Relaxed surfaces of Ba4Ru3O12 (R-3m)

Miller indices refer to the conventional cell with roughly a = 5.7 Å, c = 27.2 Å. A slab's termination, or an adsorbate's site, needn't be the most stable one. Unless it was free, the lattice is the bulk crystal's, which may come from another functional.

A (0001) slab (8 Ba, 24 O and 6 Ru atoms, net moment 4 μB), relaxed in r2SCAN:
38
Lattice="5.6915 0 0 -2.8458 4.929 0 0 0 32.3447" pbc="T T F"
Ba 0 0 8.049
O -1.344 2.51 8.197
O 1.344 2.51 8.197
O 0 4.837 8.197
Ru 0 3.286 9.133
Ba 2.846 1.643 10.328
O 0 1.594 10.404
O -1.466 4.132 10.404
O 1.466 4.132 10.404
Ru 0 0 11.556
O 1.397 0.806 12.668
O 4.295 0.806 12.668
Ba 0 3.286 12.73
O 2.846 3.316 12.668
Ru 2.846 1.643 13.934
O 2.846 0.078 14.876
O 1.491 2.425 14.876
O 4.201 2.425 14.876
Ba 0 0 15.199
Ba 0 3.286 17.146
O 1.491 0.861 17.469
O 4.201 0.861 17.469
O 2.846 3.208 17.469
Ru 2.846 1.643 18.411
Ba 0 0 19.615
O -1.397 2.48 19.677
O 1.397 2.48 19.677
O 0 4.899 19.677
Ru 0 3.286 20.789
O 0 1.692 21.94
O -1.38 4.083 21.94
O 1.38 4.083 21.94
Ba 2.846 1.643 22.017
Ru 0 0 23.211
O 1.344 0.776 24.148
O 4.348 0.776 24.148
O 2.846 3.378 24.148
Ba 0 3.286 24.296
